Relaxed structures: P-31m CaSb2O6(11-20) on P63mc AlN(10-10)

1 cell of CaSb2O6(11-20) on 3 of AlN(10-10), with [0001] along [0001]; the film is strained by +2.3% and −0.4% in the plane and −0.9% along its normal. The learned potential PET-MAD placed the film on the substrate, for up to three pairs of terminations. DFT then relaxed up to 6 Å on each side of the interface, with the rest of the substrate held and the rest of the film rigid, and the same atoms of each slab alone.

The interface (42 Al, 7 Ca, 42 N, 42 O and 14 Sb atoms), relaxed in r2SCAN+rVV10:
147
Lattice="0 4.9718 0 -9.3047 0 0 0 0 50.4" pbc="T T F"
N -6.205 3.088 7.322
N -3.103 3.088 7.322
N -0.002 3.088 7.322
Al -6.206 4.838 7.518
Al -3.104 4.838 7.518
Al -0.003 4.838 7.518
Al -7.755 2.504 8.088
Al -4.653 2.504 8.088
Al -1.552 2.504 8.088
N -7.756 0.605 8.151
N -4.655 0.605 8.151
N -1.553 0.605 8.151
N -7.755 3.065 9.961
N -4.654 3.065 9.961
N -1.552 3.065 9.961
Al -7.755 4.949 9.997
Al -4.654 4.949 9.997
Al -1.552 4.949 9.997
N -6.205 0.586 10.848
N -3.103 0.586 10.848
N -0.002 0.586 10.848
Al -6.204 2.49 10.844
Al -3.103 2.49 10.844
Al -0.001 2.49 10.844
N -6.203 3.066 12.642
N -3.102 3.066 12.642
N 0 3.066 12.642
Al -6.203 4.963 12.642
Al -3.102 4.963 12.642
Al 0 4.963 12.642
N -7.754 0.58 13.538
N -4.652 0.58 13.538
N -1.551 0.58 13.538
Al -7.754 2.478 13.538
Al -4.652 2.478 13.538
Al -1.551 2.478 13.538
N -7.754 3.066 15.328
N -4.652 3.066 15.328
N -1.551 3.066 15.328
Al -7.754 4.963 15.328
Al -4.652 4.963 15.328
Al -1.551 4.963 15.328
N -6.203 0.58 16.224
N -3.102 0.58 16.224
N 0 0.58 16.224
Al -6.203 2.478 16.224
Al -3.102 2.478 16.224
Al 0 2.478 16.224
N -6.203 3.066 18.014
N -3.102 3.066 18.014
N 0 3.066 18.014
Al -6.203 4.963 18.014
Al -3.102 4.963 18.014
Al 0 4.963 18.014
N -7.754 0.58 18.91
N -4.652 0.58 18.91
N -1.551 0.58 18.91
Al -7.754 2.478 18.91
Al -4.652 2.478 18.91
Al -1.551 2.478 18.91
Al -1.578 0.009 20.717
N -7.717 3.071 20.672
N -4.637 3.061 20.704
N -1.545 3.08 20.696
Al -7.761 4.96 20.696
Al -4.659 4.96 20.726
Al -9.269 2.497 21.54
N -0.003 0.608 21.563
Al -6.187 2.465 21.58
Al -3.079 2.487 21.616
N -6.23 0.564 21.651
N -3.141 0.585 21.661
N -9.146 3.142 23.273
Al -0.094 0.063 23.365
N -6.141 3.018 23.368
N -3.033 3.096 23.403
Al -6.292 4.912 23.435
Al -3.088 0.012 23.524
Al -1.355 2.576 24.175
N -1.57 0.751 24.253
Al -4.586 2.426 24.255
Al -7.684 2.463 24.287
N -7.905 0.58 24.405
N -4.802 0.519 24.465
O -0.7 3.307 25.748
O -7.134 3.283 25.837
O -4.266 3.058 25.858
Sb -8.547 4.595 26.314
Sb -5.314 4.58 26.394
Ca -2.283 2.09 26.906
O -6.882 0.614 27.036
O -3.957 0.666 27.358
O -0.471 0.787 27.354
O -8.645 3.627 28.117
O -5.249 3.637 28.209
O -2.261 3.616 28.504
Ca -6.937 2.214 28.976
Sb -3.824 4.696 29.093
Sb -0.686 4.713 29.057
O -2.253 0.898 29.621
O -8.643 0.868 30.009
O -5.167 0.877 30.019
O -0.55 3.679 30.743
O -3.967 3.673 30.772
O -6.92 3.674 30.986
Ca -2.267 2.275 31.672
Sb -8.456 4.76 31.671
Sb -5.381 4.761 31.672
O -6.917 0.873 32.359
O -3.984 0.878 32.62
O -0.542 0.877 32.62
O -8.643 3.671 33.325
O -5.199 3.671 33.325
O -2.268 3.674 33.589
Ca -6.919 2.275 34.275
Sb -3.803 4.76 34.274
Sb -0.728 4.761 34.274
O -2.265 0.873 34.961
O -8.636 0.878 35.223
O -5.194 0.877 35.223
O -3.991 3.671 35.928
O -0.546 3.671 35.928
O -6.92 3.674 36.191
Ca -2.267 2.275 36.878
Sb -8.456 4.76 36.876
Sb -5.381 4.761 36.877
O -6.917 0.873 37.564
O -3.984 0.878 37.825
O -0.542 0.877 37.825
O -8.644 3.674 38.533
O -5.19 3.675 38.533
O -2.265 3.666 38.831
Ca -6.917 2.376 39.485
Sb -3.808 4.764 39.492
Sb -0.72 4.763 39.493
O -2.264 0.886 40.171
O -8.616 0.974 40.317
O -5.217 0.973 40.319
O -4.071 3.755 41.191
O -0.457 3.757 41.193
O -6.917 3.855 41.602
Sb -8.47 0.121 42.077
Sb -5.364 0.117 42.077
Ca -2.265 2.118 42.142
O -6.916 1.098 42.817
O -4 0.914 43.063
O -0.528 0.915 43.065

The strained slab of P-31m CaSb2O6(11-20) alone (7 Ca, 42 O and 14 Sb atoms), relaxed in r2SCAN+rVV10:
63
Lattice="0 4.9718 0 -9.3047 0 0 0 0 30.72" pbc="T T F"
O -4.009 3.652 6.589
O -0.521 3.652 6.588
O -6.918 3.431 6.886
Ca -2.265 2.452 7.498
Sb -8.467 4.438 7.576
Sb -5.369 4.438 7.576
O -6.918 0.711 8.027
O -4.086 0.811 8.45
O -0.445 0.812 8.45
O -8.626 3.591 9.332
O -5.21 3.592 9.332
O -2.265 3.698 9.463
Sb -3.806 4.784 10.148
Sb -0.724 4.784 10.148
Ca -6.918 2.183 10.15
O -2.265 0.922 10.782
O -8.64 0.886 11.107
O -5.194 0.886 11.107
O -3.955 3.714 11.819
O -0.576 3.715 11.819
O -6.919 3.677 12.071
Ca -2.265 2.279 12.757
Sb -8.454 4.763 12.756
Sb -5.379 4.764 12.756
O -6.916 0.877 13.443
O -3.983 0.882 13.705
O -0.54 0.881 13.705
O -8.642 3.675 14.41
O -5.197 3.675 14.41
O -2.267 3.677 14.673
Ca -6.918 2.279 15.36
Sb -3.802 4.763 15.358
Sb -0.727 4.764 15.359
O -2.263 0.877 16.046
O -8.635 0.882 16.307
O -5.193 0.881 16.307
O -3.99 3.675 17.012
O -0.545 3.675 17.013
O -6.919 3.677 17.276
Ca -2.265 2.279 17.962
Sb -8.454 4.763 17.961
Sb -5.379 4.764 17.962
O -6.916 0.877 18.649
O -3.983 0.882 18.91
O -0.54 0.881 18.91
O -8.643 3.677 19.618
O -5.189 3.679 19.617
O -2.264 3.67 19.916
Ca -6.916 2.38 20.57
Sb -3.807 4.768 20.577
Sb -0.719 4.767 20.578
O -2.263 0.889 21.256
O -8.615 0.978 21.402
O -5.216 0.976 21.403
O -4.07 3.758 22.276
O -0.456 3.761 22.278
O -6.916 3.858 22.687
Sb -8.469 0.125 23.162
Sb -5.362 0.121 23.162
Ca -2.264 2.122 23.227
O -6.915 1.102 23.902
O -3.999 0.918 24.147
O -0.527 0.919 24.15
